Relaxed crystal structures

InAl3As4 (I-42m), relaxed in HSE06:
{"group": "I-42m", "cell": {"a": 5.783, "c": 11.546}, "sites": [["In", "2a", 0, 0, 0], ["Al", "2b", 0, 0, 0.5], ["Al", "4d", 0, 0.5, 0.25], ["As", "8i", 0.2626, 0.2626, 0.1302]]}

AlAsO4 (Cmmm), relaxed in HSE06:
{"group": "Cmmm", "cell": {"a": 6.343, "b": 5.984, "c": 2.813}, "sites": [["Al", "2a", 0, 0, 0], ["As", "2c", 0.5, 0, 0.5], ["O", "4g", 0.3113, 0, 0], ["O", "4j", 0, 0.2008, 0.5]]}
